Relaxed structures from a DFT study of the asymmetric 61° grain boundary (2 4 -3)/(-1 -5 3) in C54 TiSi2

They can include metastable forms and reference structures, such as a clean host or a free molecule. Learned potentials proposed many of the starting structures, and made any amorphous part.

A form of the boundary (180 Si and 90 Ti atoms), relaxed in r2SCAN:
270
Lattice="9.7596 0 -0.0064 -1.1596 12.5702 0.0002 0.9435 4.6288 31.2723" pbc="T T T"
Si 7.659 9.079 0.032
Ti 5.209 8.418 0.181
Si 3.377 1.457 0.308
Si 0.955 0.737 0.373
Ti 7.658 6.372 0.526
Si 5.206 5.707 0.679
Si 2.244 11.258 0.697
Ti -0.227 10.615 0.822
Si 7.643 3.68 1.035
Si 5.249 2.95 1.096
Ti 2.212 8.566 1.158
Si -0.246 7.919 1.273
Si 7.683 0.916 1.403
Ti 5.236 0.241 1.558
Si -0.224 5.156 1.735
Si 2.21 5.849 1.651
Ti 6.488 10.79 1.888
Si 4.042 10.113 2.032
Si 2.25 3.109 2.062
Ti 9.542 2.463 2.221
Si 4.059 7.365 2.414
Si 6.444 8.105 2.367
Ti 2.251 0.401 2.544
Si 8.381 12.326 2.661
Si 6.5 5.33 2.829
Ti 4.058 4.668 2.99
Si 8.349 9.572 3.049
Si 1.041 10.3 3.009
Ti 6.514 2.61 3.285
Si 4.046 1.986 3.422
Si 1.035 7.565 3.35
Ti 8.343 6.897 3.532
Si 2.986 11.769 3.818
Si 5.395 12.49 3.751
Ti 1.031 4.773 3.915
Si 8.316 4.203 4.113
Si 5.383 9.707 4.235
Ti 2.897 9.077 4.312
Si 8.496 1.409 4.398
Si 1.171 2.11 4.351
Ti 5.241 7.042 4.599
Si 2.781 6.386 4.686
Si -0.065 11.932 4.748
Ti 7.251 11.224 5.048
Si 5.488 4.476 5.136
Ti -0.147 9.27 5.172
Si 3.008 3.646 5.264
Si 5.379 1.574 5.479
Si -0.011 6.525 5.512
Si 7.217 8.4 5.48
Ti 2.954 0.872 5.728
Si 1.769 10.831 5.934
Ti 4.305 11.422 6.048
Si 0.061 3.569 6.056
Si 1.674 8.067 6.385
Si 6.18 13.155 6.439
Ti 7.283 3.159 6.476
Ti 9.861 1.056 6.569
Si 3.93 8.868 6.689
Si 3.968 6.341 6.769
Ti 1.673 5.352 7.079
Ti 6.501 5.968 7.143
Si 8.696 10.468 7.347
Si 2.184 2.692 7.404
Si 8.859 5.242 7.434
Ti 9.117 7.842 7.626
Si 6.569 8.485 7.81
Si 0.796 12.088 7.83
Si 6.482 11.328 7.932
Si 4.841 1.797 7.958
Si 4.763 4.373 8.031
Ti 2.387 7.722 8.711
Ti 7.58 1.435 8.819
Si 4.86 7.118 8.831
Ti 0.244 3.397 8.894
Si 7.512 4.065 9.025
Ti 4.682 9.733 8.977
Si 8.87 13.417 8.982
Si 2.204 10.296 9.164
Si 4.648 12.331 9.344
Si 0.542 6.067 9.378
Si 7.778 6.832 9.551
Si 2.282 13.21 9.712
Ti 3.374 3.267 9.87
Si 0.383 8.845 9.878
Ti 7.705 9.6 9.857
Si 5.834 2.705 10.167
Ti 5.831 5.329 10.4
Si 3.333 5.91 10.401
Ti 0.372 11.616 10.359
Si 7.595 12.172 10.49
Si 1.508 1.782 10.817
Si 5.897 8.052 10.838
Si 8.828 2.447 10.996
Si 3.442 8.737 11.007
Si 1.525 4.443 11.241
Ti 8.831 5.135 11.317
Si 5.816 10.713 11.286
Ti 3.351 11.435 11.313
Ti 1.533 7.18 11.702
Ti 5.781 13.449 11.708
Si 8.84 7.845 11.801
Si 3.327 14.116 11.854
Si 1.507 9.876 12.126
Si 6.97 3.635 12.21
Si 4.522 4.291 12.315
Si 8.853 10.585 12.313
Si 7.01 6.34 12.672
Ti 4.538 6.997 12.726
Si 1.516 12.613 12.675
Ti 8.827 13.297 12.749
Ti 2.661 2.757 13.097
Ti 6.99 9.048 13.084
Si 9.982 3.438 13.173
Si 4.525 9.702 13.186
Si 2.646 5.453 13.488
Si 6.953 11.735 13.5
Si 0.248 6.173 13.662
Si 4.545 12.436 13.68
Si 2.693 8.195 14.022
Si 6.984 14.489 14.028
Ti 5.687 2.579 14.121
Ti 0.237 8.867 14.09
Ti 8.14 4.63 14.457
Si 5.684 5.291 14.533
Ti 2.67 10.906 14.451
Si 0.207 11.556 14.523
Si 8.128 7.327 14.879
Si 2.653 13.602 14.873
Si 5.71 8.018 15.04
Si 0.243 14.298 15.046
Si 3.847 3.781 15.384
Si 8.153 10.056 15.397
Ti 1.397 4.439 15.468
Ti 5.697 10.72 15.475
Ti 3.826 6.478 15.799
Ti 8.126 12.759 15.805
Si 1.37 7.141 15.876
Si 5.676 13.417 15.889
Si 9.28 2.899 16.227
Si 3.813 9.18 16.233
Si 6.87 3.596 16.4
Si 1.395 9.871 16.394
Si 9.316 5.641 16.75
Si 3.839 11.906 16.74
Ti 6.853 6.292 16.822
Ti 1.383 12.567 16.816
Si 2.539 2.708 17.246
Ti 9.286 8.331 17.183
Ti 3.837 14.618 17.152
Si 6.83 9.002 17.251
Si 4.979 4.761 17.594
Si 9.276 11.025 17.611
Si 2.57 5.462 17.774
Si 6.877 11.744 17.785
Si 4.998 7.496 18.087
Si -0.459 13.759 18.1
Ti 2.534 8.15 18.189
Ti 6.862 14.441 18.177
Ti 0.696 3.901 18.524
Ti 4.985 10.201 18.547
Si 8.007 4.585 18.598
Si 2.514 10.858 18.601
Si 0.67 6.612 18.96
Si 5.002 12.907 18.958
Si 8.016 7.322 19.148
Si 2.553 13.563 19.064
Si 6.196 3.082 19.419
Si 0.683 9.353 19.472
Ti 3.742 3.748 19.565
Ti 7.99 10.017 19.571
Ti 6.172 5.763 19.96
Si 3.707 6.485 19.987
Ti 0.693 12.062 19.956
Si 7.999 12.754 20.032
Si 6.082 8.461 20.267
Si 0.695 14.751 20.277
Si 3.627 9.146 20.435
Si 8.015 15.415 20.456
Si 1.928 5.025 20.783
Ti 9.151 5.581 20.914
Si 6.19 11.287 20.872
Ti 3.692 11.868 20.873
Si 3.689 14.493 21.107
Ti 1.819 7.598 21.416
Si 9.141 8.352 21.395
Ti 6.149 13.93 21.403
Si 7.241 3.987 21.561
Si 1.745 10.366 21.722
Si 4.876 4.867 21.929
Si 8.981 11.131 21.895
Si 7.32 6.902 22.109
Si 2.011 13.132 22.248
Si 0.653 3.781 22.291
Ti 4.842 7.465 22.296
Si 4.664 10.079 22.442
Ti 9.279 13.801 22.379
Ti 1.944 15.762 22.455
Ti 7.137 9.475 22.562
Si 4.76 12.824 23.243
Si 3.041 5.869 23.341
Si 4.682 15.4 23.315
Si 8.727 5.11 23.443
Si 2.954 8.712 23.463
Ti 0.406 9.356 23.647
Si 0.664 11.956 23.839
Si 0.827 6.73 23.926
Si 7.339 14.505 23.869
Ti 3.022 11.229 24.13
Ti 7.85 11.846 24.194
Si 5.555 10.857 24.504
Si 5.593 8.33 24.584
Ti -0.338 16.142 24.704
Si 3.344 4.043 24.834
Ti 2.24 14.038 24.798
Si 7.849 9.13 24.888
Ti 5.218 5.776 25.225
Si 9.462 13.628 25.217
Si 7.754 6.367 25.339
Ti 6.569 16.326 25.545
Si 2.306 8.798 25.793
Si 9.534 10.672 25.761
Si 4.145 15.624 25.794
Si 6.516 13.551 26.009
Ti 9.671 7.928 26.101
Si 4.035 12.721 26.137
Ti 2.272 5.973 26.225
Si 9.588 5.266 26.525
Si 6.743 10.812 26.587
Ti 4.282 10.155 26.674
Si 8.352 15.088 26.922
Si 1.027 15.789 26.876
Si 4.141 7.49 27.038
Ti 6.626 8.121 26.961
Si 1.208 12.994 27.161
Ti 8.493 12.424 27.358
Si 4.128 4.708 27.523
Si 6.537 5.429 27.455
Ti 1.18 10.301 27.741
Si 8.488 9.632 27.923
Si 5.477 15.211 27.851
Ti 3.01 14.588 27.988
Si 1.174 7.625 28.224
Si 8.482 6.898 28.264
Ti 5.466 12.53 28.284
Si 3.023 11.868 28.444
Si 1.142 4.872 28.612
Ti 7.272 16.797 28.73
Si 3.079 9.093 28.906
Si 5.464 9.832 28.86
Ti -0.019 14.735 29.052
Si 5.482 7.084 29.241
Si 7.273 14.088 29.211
Ti 3.035 6.408 29.385
Si 9.747 12.042 29.538
Si 7.313 11.349 29.623
Ti 4.287 16.956 29.716
Si 1.84 16.282 29.87
Si 9.769 9.279 30
Ti 7.311 8.632 30.115
Si 1.881 13.518 30.239
Si 4.274 14.248 30.177
Ti 9.75 6.583 30.451
Si 7.279 5.94 30.577
Si 4.317 11.49 30.594
Ti 1.866 10.826 30.747
Si 8.568 16.46 30.9
Si 6.146 15.74 30.965
Ti 4.315 8.779 31.092
Si 1.864 8.119 31.241

A form of the boundary (180 Si and 90 Ti atoms), relaxed in r2SCAN:
270
Lattice="9.7596 0 -0.001 -1.1596 12.5702 0.0009 1.3941 4.4157 31.364" pbc="T T T"
Si 7.669 9.075 0.048
Ti 5.222 8.414 0.187
Si 3.369 1.459 0.301
Si 0.95 0.741 0.375
Ti 7.657 6.371 0.528
Si 5.207 5.707 0.665
Si 2.246 11.263 0.703
Ti -0.226 10.619 0.837
Si 7.654 3.673 0.999
Si 5.25 2.956 1.056
Ti 2.216 8.568 1.179
Si -0.244 7.919 1.291
Si 7.685 0.903 1.402
Ti 5.241 0.246 1.557
Si -0.221 5.158 1.73
Si 2.211 5.858 1.652
Ti 6.497 10.783 1.892
Si 4.055 10.11 2.046
Si 2.226 3.126 2.056
Ti 9.53 2.458 2.214
Si 4.077 7.36 2.426
Si 6.457 8.113 2.384
Ti 2.233 0.406 2.544
Si 8.373 12.323 2.675
Si 6.495 5.31 2.795
Ti 4.053 4.673 2.964
Si 1.061 10.293 3.012
Si 8.363 9.599 3.084
Ti 6.517 2.602 3.236
Si 4.032 2.005 3.342
Si 1.058 7.546 3.36
Ti 8.332 6.891 3.571
Si 2.982 11.778 3.822
Si 5.38 12.489 3.767
Ti 1.04 4.786 3.909
Si 8.345 4.165 4.078
Si 1.116 2.114 4.348
Ti 2.914 9.077 4.324
Si 5.387 9.749 4.279
Si 8.425 1.407 4.485
Ti 5.291 7.032 4.622
Si 2.799 6.402 4.721
Si -0.094 11.943 4.765
Ti 7.246 11.296 5.114
Si 5.312 4.423 5.227
Ti -0.099 9.245 5.191
Si 5.402 1.615 5.313
Si 2.914 3.641 5.264
Si -0.005 6.573 5.521
Si 7.238 8.566 5.462
Ti 2.953 0.903 5.591
Si 7.252 5.795 5.678
Si 1.739 10.836 5.89
Si 0.051 3.583 6.061
Ti 4.243 11.407 6.148
Ti 7.261 3.212 6.433
Si 1.804 8.058 6.413
Ti 9.852 1.037 6.605
Si 4.159 8.671 6.633
Si 6.065 13.185 6.645
Si 4.07 6.075 6.808
Ti 1.621 5.349 7.032
Si 8.93 10.477 7.378
Si 2.443 2.662 7.465
Si 8.788 5.307 7.522
Ti 4.937 1.573 7.743
Ti 9.342 7.837 7.717
Si 6.749 8.258 7.798
Si 1.251 12.22 7.828
Si 6.728 11.249 7.993
Si 5.354 4.213 8.112
Ti 2.591 7.591 8.72
Si 5.093 6.84 8.796
Ti 7.855 1.332 8.935
Ti 0.366 3.352 8.854
Ti 4.902 9.576 8.968
Si -0.619 13.342 9.004
Si 2.477 10.245 9.131
Si 7.667 3.943 9.157
Si 4.77 12.199 9.179
Si 0.738 5.968 9.446
Si 8.004 6.73 9.636
Si 2.573 13.15 9.767
Ti 3.572 3.219 9.908
Si 0.641 8.791 9.936
Ti 7.922 9.477 9.86
Si 5.957 2.473 10.085
Ti 0.633 11.524 10.359
Ti 6.027 5.228 10.534
Si 3.559 5.848 10.496
Si 7.842 12.057 10.483
Si 6.091 7.941 10.844
Si 1.766 1.689 10.864
Si 9.078 2.352 11.046
Si 3.659 8.636 11.015
Si 1.738 4.354 11.298
Si 6.054 10.601 11.297
Ti 9.046 5.038 11.38
Ti 3.601 11.328 11.373
Ti 6.035 13.339 11.747
Ti 1.753 7.095 11.763
Si 9.059 7.747 11.822
Si 3.583 14.009 11.943
Si 7.193 3.51 12.237
Si 1.749 9.783 12.165
Si 9.095 10.482 12.322
Si 4.743 4.166 12.388
Si 7.243 6.254 12.737
Si 1.752 12.503 12.708
Ti 4.765 6.889 12.764
Ti 9.07 13.195 12.78
Ti 7.224 8.947 13.124
Ti 2.887 2.653 13.154
Si 10.207 3.339 13.216
Si 4.762 9.594 13.209
Si 2.87 5.35 13.54
Si 7.2 11.626 13.529
Si 0.472 6.073 13.714
Si 4.785 12.334 13.714
Si 2.928 8.091 14.067
Ti 0.473 8.761 14.124
Si 7.224 14.387 14.068
Ti 5.922 2.472 14.167
Ti 8.371 4.529 14.503
Ti 2.911 10.796 14.486
Si 5.913 5.182 14.582
Si 0.448 11.453 14.564
Si 8.358 7.229 14.929
Si 2.891 13.49 14.917
Si 5.94 7.91 15.08
Si 0.48 14.19 15.096
Si 4.075 3.673 15.434
Si 8.392 9.949 15.435
Ti 1.627 4.335 15.52
Ti 5.934 10.615 15.509
Ti 8.364 12.653 15.844
Ti 4.056 6.373 15.855
Si 1.599 7.039 15.929
Si 5.916 13.315 15.93
Si 9.511 2.798 16.268
Si 4.051 9.078 16.284
Si 7.1 3.498 16.447
Si 1.633 9.759 16.435
Si 9.543 5.535 16.8
Si 4.078 11.806 16.782
Ti 7.079 6.192 16.878
Ti 1.62 12.459 16.861
Ti 9.518 8.227 17.24
Ti 4.068 14.516 17.197
Si 2.766 2.6 17.296
Si 7.063 8.897 17.296
Si 9.519 10.914 17.649
Si 5.206 4.654 17.65
Si 2.791 5.361 17.835
Si 7.121 11.638 17.824
Si -0.217 13.649 18.148
Si 5.229 7.394 18.155
Ti 2.766 8.041 18.24
Ti 7.104 14.334 18.21
Ti 0.921 3.793 18.584
Ti 5.226 10.099 18.6
Si 2.748 10.734 18.626
Si 8.239 4.485 18.656
Si 0.896 6.506 19.041
Si 5.248 12.822 18.976
Si 2.798 13.478 19.127
Si 8.242 7.205 19.199
Si 6.408 2.979 19.421
Si 0.932 9.241 19.542
Ti 3.956 3.649 19.617
Ti 8.238 9.893 19.601
Ti 6.39 5.66 19.991
Ti 0.945 11.95 19.984
Si 3.937 6.387 20.067
Si 8.253 12.634 20.066
Si 6.332 8.352 20.349
Si 0.913 14.636 20.318
Si 3.9 9.047 20.52
Si 8.225 15.299 20.5
Ti 3.964 11.76 20.83
Si 2.148 4.931 20.881
Si 6.432 11.14 20.868
Ti 9.358 5.464 21.005
Si 4.034 14.515 21.279
Si 9.35 8.197 21.428
Ti 2.069 7.511 21.504
Ti 6.419 13.769 21.456
Si 7.418 3.837 21.597
Si 1.986 10.258 21.728
Si 9.253 11.02 21.918
Si 5.22 4.789 22.185
Si 7.514 6.743 22.233
Si 2.324 13.045 22.207
Si 10.61 3.646 22.36
Ti 5.088 7.412 22.395
Ti 2.136 15.656 22.429
Ti 9.625 13.636 22.51
Ti 7.4 9.397 22.644
Si 4.898 10.148 22.568
Si 4.637 12.775 23.252
Si 3.262 5.739 23.371
Si 8.74 4.768 23.536
Si 3.241 8.73 23.566
Ti 0.649 9.151 23.647
Ti 5.054 15.415 23.621
Si 1.203 11.681 23.842
Si 7.548 14.326 23.899
Si 1.061 6.511 23.986
Ti 8.369 11.639 24.331
Si 5.921 10.913 24.556
Si 3.926 3.803 24.719
Si 5.832 8.317 24.73
Ti 0.139 15.951 24.759
Ti 2.73 13.776 24.931
Si 8.187 8.93 24.95
Ti 5.748 5.581 25.216
Si 9.94 13.405 25.303
Si 8.251 6.152 25.474
Si 2.739 11.193 25.686
Si 9.996 10.415 25.843
Ti 7.038 16.085 25.773
Si 2.753 8.422 25.901
Si 4.679 12.565 26.136
Si 7.077 13.347 26.1
Si 4.589 15.373 26.051
Ti 2.745 5.692 26.25
Ti 10.09 7.743 26.173
Si 10.085 5.045 26.599
Si 7.192 10.586 26.643
Ti 4.7 9.956 26.742
Si 1.566 15.581 26.879
Ti 7.077 7.911 27.039
Si 8.874 14.874 27.016
Si 4.604 7.239 27.085
Si 1.646 12.823 27.285
Si 7.009 5.21 27.542
Ti 8.951 12.202 27.455
Si 4.611 4.499 27.597
Ti 1.658 10.097 27.792
Si 8.932 9.442 28.003
Si 5.959 14.983 28.021
Ti 3.474 14.386 28.128
Si 1.628 7.389 28.28
Si 8.929 6.695 28.352
Ti 5.938 12.315 28.4
Si 3.496 11.678 28.569
Si 1.618 4.665 28.688
Ti 7.758 16.582 28.82
Si 5.914 9.628 28.938
Si 3.534 8.875 28.98
Ti 0.461 14.53 29.15
Si 5.936 6.878 29.318
Si 7.764 13.862 29.308
Ti 3.494 6.205 29.472
Si 10.211 11.83 29.634
Si 7.779 11.13 29.712
Ti 4.75 16.742 29.807
Si 2.306 16.085 29.962
Si 10.234 9.069 30.073
Ti 7.775 8.42 30.185
Si 4.741 14.032 30.308
Si 2.337 13.315 30.365
Ti 10.217 6.369 30.526
Si 7.745 5.725 30.661
Si 4.784 11.281 30.699
Ti 2.334 10.617 30.836
Si 9.041 16.247 30.989
Si 6.622 15.529 31.063
Ti 4.769 8.574 31.177
Si 2.322 7.913 31.316

A form of the boundary (188 Si and 94 Ti atoms), relaxed in r2SCAN:
282
Lattice="9.7596 0 0 -1.1596 12.5702 -0.0055 1.3816 -3.7325 32.7351" pbc="T T T"
Si 7.684 9.067 0.022
Ti 5.228 8.411 0.161
Si 3.355 1.462 0.317
Si 0.938 0.745 0.386
Ti 7.675 6.361 0.507
Si 5.219 5.707 0.639
Si 2.204 11.283 0.723
Ti -0.24 10.617 0.868
Si 7.672 3.663 0.985
Si 5.255 2.945 1.052
Ti 2.192 8.577 1.209
Si -0.258 7.914 1.342
Si 7.709 0.902 1.388
Ti 5.238 0.251 1.523
Si -0.21 5.161 1.741
Si 2.197 5.879 1.673
Ti 6.511 10.779 1.866
Si 4.047 10.129 1.978
Si 2.229 3.11 2.087
Ti 9.546 2.452 2.246
Si 6.505 8.066 2.337
Si 4.072 7.365 2.417
Ti 2.196 0.422 2.579
Si 9.515 -0.252 2.729
Si 6.524 5.326 2.738
Ti 4.068 4.666 2.898
Si 8.375 9.566 3.107
Si 0.994 10.321 3.066
Ti 6.535 2.61 3.226
Si 4.078 1.959 3.355
Si 1.032 7.517 3.475
Ti 8.348 6.879 3.644
Si 6.52 -0.073 3.696
Si 2.907 11.805 3.764
Ti 1.059 4.807 3.917
Si 8.331 4.21 4.025
Si 5.353 9.753 4.045
Ti 2.87 9.098 4.254
Si 8.443 1.413 4.503
Si 1.079 2.124 4.455
Ti 5.338 6.992 4.593
Si 2.882 6.369 4.761
Si 5.417 4.319 5.032
Ti 7.213 11.279 5.006
Si -0.076 11.954 4.96
Si 2.964 3.611 5.167
Ti -0.172 9.236 5.304
Si 5.365 1.581 5.448
Si 7.095 8.608 5.404
Ti 2.947 0.929 5.794
Si 7.211 5.846 5.949
Si -0.152 6.627 5.908
Ti 4.196 11.452 5.88
Si -0.06 3.822 5.998
Si 1.774 10.769 6.144
Si 4.293 8.781 6.205
Ti 7.252 3.11 6.276
Si 1.79 7.999 6.358
Si 7.197 0.471 6.57
Si 4.35 5.787 6.746
Ti 9.697 1.047 6.832
Ti 1.8 5.418 7.119
Si 6.1 10.263 7.098
Si 1.761 2.821 7.327
Ti 4.39 3.242 7.287
Si 8.454 10.878 7.315
Si 8.365 8.276 7.488
Ti 5.918 7.555 7.716
Si 4.626 0.111 8.068
Si 6.738 4.868 8.149
Si 3.327 7.51 8.205
Ti 9.234 3.779 8.43
Ti 3.877 10.041 8.403
Si 6.712 1.854 8.512
Si 1.286 10.456 8.481
Si 2.425 0.887 8.676
Si -0.105 6.418 8.8
Ti 6.886 9.795 9.406
Ti 4.663 5.555 9.541
Si -0.373 9.039 9.478
Ti 2.39 3.536 9.618
Ti 0.599 -0.792 9.65
Si 4.835 2.974 9.687
Si 7.933 -0.122 9.816
Si 2.205 6.148 9.843
Si 0.467 1.833 9.865
Si 5.033 8.171 10.131
Si 2.541 8.932 10.321
Ti 3.618 -0.89 10.543
Si 8.029 2.785 10.452
Ti 7.869 5.423 10.593
Si 4.937 10.996 10.621
Si 0.494 4.678 10.772
Ti 6.087 1.157 11.042
Si 3.538 1.69 11.168
Ti 0.563 7.431 11.22
Si 7.854 8.051 11.182
Si 6.061 3.892 11.548
Si 0.627 10.143 11.527
Si 3.613 4.554 11.73
Si 7.956 10.838 11.699
Si 1.749 0.233 11.979
Si 6.034 6.557 11.982
Ti 9.057 0.961 12.058
Ti 3.583 7.241 12.065
Ti 1.73 2.971 12.432
Ti 6.049 9.298 12.448
Si 3.596 9.95 12.506
Si 9.039 3.641 12.629
Si 7.205 -0.584 12.849
Si 1.729 5.712 12.922
Si 4.791 0.115 13.007
Si 9.039 6.369 13.074
Si 7.207 2.136 13.392
Si 1.779 8.457 13.422
Ti 9.06 9.093 13.448
Ti 4.766 2.827 13.465
Ti 2.92 -1.421 13.808
Ti 7.182 4.856 13.838
Si 10.217 -0.773 13.893
Si 4.744 5.542 13.9
Si 2.897 1.259 14.214
Si 7.165 7.553 14.226
Si 0.481 1.967 14.399
Si 4.768 8.277 14.399
Ti 5.928 -1.606 14.808
Si 2.92 4.02 14.753
Si 7.224 10.294 14.753
Ti 0.459 4.675 14.852
Ti 8.367 0.428 15.171
Si 5.903 1.085 15.248
Ti 2.906 6.732 15.188
Si 0.449 7.385 15.267
Si 8.345 3.123 15.601
Si 2.894 9.431 15.614
Si 5.935 3.824 15.78
Si 0.476 10.114 15.764
Si 4.088 -0.419 16.12
Si 8.371 5.876 16.119
Ti 1.629 0.248 16.194
Ti 5.922 6.538 16.205
Ti 4.06 2.285 16.529
Ti 8.352 8.576 16.54
Si 1.611 2.947 16.614
Si 5.894 9.242 16.613
Si 9.505 -1.29 16.969
Si 4.047 5 16.953
Si 7.088 -0.607 17.119
Si 1.636 5.701 17.132
Si 9.532 1.439 17.467
Ti 7.075 2.091 17.546
Si 4.079 7.738 17.486
Ti 1.614 8.395 17.563
Ti 9.523 4.148 17.881
Ti 4.054 10.429 17.925
Si 2.758 -1.471 17.981
Si 7.061 4.803 17.98
Si 5.214 0.547 18.335
Si 9.501 6.857 18.334
Si 2.816 1.27 18.507
Si 7.085 7.564 18.52
Si 5.238 3.281 18.833
Si -0.235 9.596 18.841
Ti 2.8 3.967 18.895
Ti 7.061 10.245 18.925
Ti 0.921 -0.269 19.285
Si 8.202 0.366 19.311
Ti 5.216 5.996 19.269
Si 2.774 6.687 19.341
Si 0.943 2.454 19.659
Si 5.19 8.709 19.727
Si 8.253 3.111 19.811
Si 2.777 9.407 19.885
Si 0.943 5.182 20.105
Si 6.386 -1.126 20.227
Ti 3.932 -0.475 20.285
Ti 8.252 5.853 20.301
Ti 6.399 1.582 20.669
Ti 0.925 7.862 20.676
Si 3.948 2.266 20.752
Si 8.233 8.59 20.754
Si 2.025 -2.015 21.034
Si 6.369 4.269 21.004
Si 9.354 -1.319 21.206
Si 3.921 4.931 21.186
Ti 9.418 1.393 21.514
Si 2.128 0.772 21.552
Si 6.444 7.133 21.566
Ti 3.894 7.666 21.692
Si 9.487 4.145 21.961
Si 5.044 -2.172 22.113
Ti 2.113 3.4 22.14
Ti 6.364 9.713 22.191
Si 1.953 6.039 22.282
Si 7.44 -0.109 22.412
Si 4.949 0.652 22.603
Si 7.777 2.675 22.89
Si 9.515 6.991 22.869
Si 2.049 8.945 22.918
Si 5.147 5.849 23.046
Ti 7.592 5.287 23.115
Ti 9.382 9.615 23.083
Ti 5.319 3.268 23.192
Ti 3.096 -0.972 23.328
Si 10.355 -0.215 23.256
Si 10.087 2.405 23.933
Si 7.557 7.936 24.058
Si 3.269 6.969 24.221
Si 8.695 -1.632 24.252
Ti 6.105 -1.218 24.33
Ti 0.747 5.044 24.303
Si 6.655 1.314 24.529
Si 3.243 3.955 24.584
Si 5.356 8.713 24.665
Ti 4.064 1.269 25.017
Si 1.616 0.548 25.245
Si 1.528 -2.055 25.418
Ti 5.592 5.581 25.446
Si 8.221 6.003 25.407
Si 3.882 -1.439 25.635
Ti 8.182 3.405 25.614
Ti 0.285 7.777 25.901
Si 5.632 3.037 25.988
Si 2.785 8.352 26.164
Si 8.191 0.825 26.375
Si 5.689 0.042 26.529
Ti 2.729 5.714 26.457
Si 8.207 -1.946 26.59
Si 10.041 5.001 26.735
Si 10.134 2.196 26.825
Si 2.77 2.977 26.785
Ti 5.786 -2.629 26.854
Ti 7.035 7.894 26.94
Si 2.887 0.215 27.33
Si 4.617 7.243 27.286
Ti 10.153 -0.412 27.429
Si 7.018 5.212 27.566
Ti 2.769 -2.456 27.727
Si 4.565 4.504 27.701
Si 10.057 -3.131 27.773
Si 7.099 2.455 27.972
Ti 4.644 1.831 28.141
Si 1.538 7.41 28.231
Si 8.902 6.699 28.279
Ti 7.112 -0.275 28.48
Si 4.629 -0.93 28.689
Si 1.651 4.613 28.708
Ti 8.923 4.017 28.816
Si 7.075 -2.982 28.969
Si 3.462 8.896 29.037
Ti 1.633 1.944 29.09
Si 8.95 1.307 29.259
Si 5.904 6.864 29.379
Ti 3.446 6.214 29.508
Si 1.606 -0.743 29.626
Si 8.988 -1.498 29.668
Ti 5.914 4.157 29.835
Si 3.457 3.497 29.996
Si 0.467 9.076 30.004
Ti 7.785 8.401 30.154
Si 5.909 1.458 30.316
Si 3.476 0.757 30.396
Ti 0.436 6.371 30.488
Si 7.753 5.714 30.646
Si 5.935 -1.306 30.756
Ti 3.47 -1.955 30.868
Si 10.192 3.662 30.992
Si 7.785 2.944 31.061
Ti 4.744 8.573 31.211
Si 2.273 7.922 31.346
Si 10.24 0.91 31.392
Ti 7.789 0.247 31.525
Si 2.309 5.16 31.749
Si 4.727 5.879 31.681
Ti 10.222 -1.794 31.865
Si 7.778 -2.46 32.01
Si 4.762 3.116 32.094
Ti 2.307 2.462 32.226
Si 9.044 8.078 32.347
Si 6.627 7.361 32.417
Ti 4.754 0.412 32.572
Si 2.297 -0.243 32.711
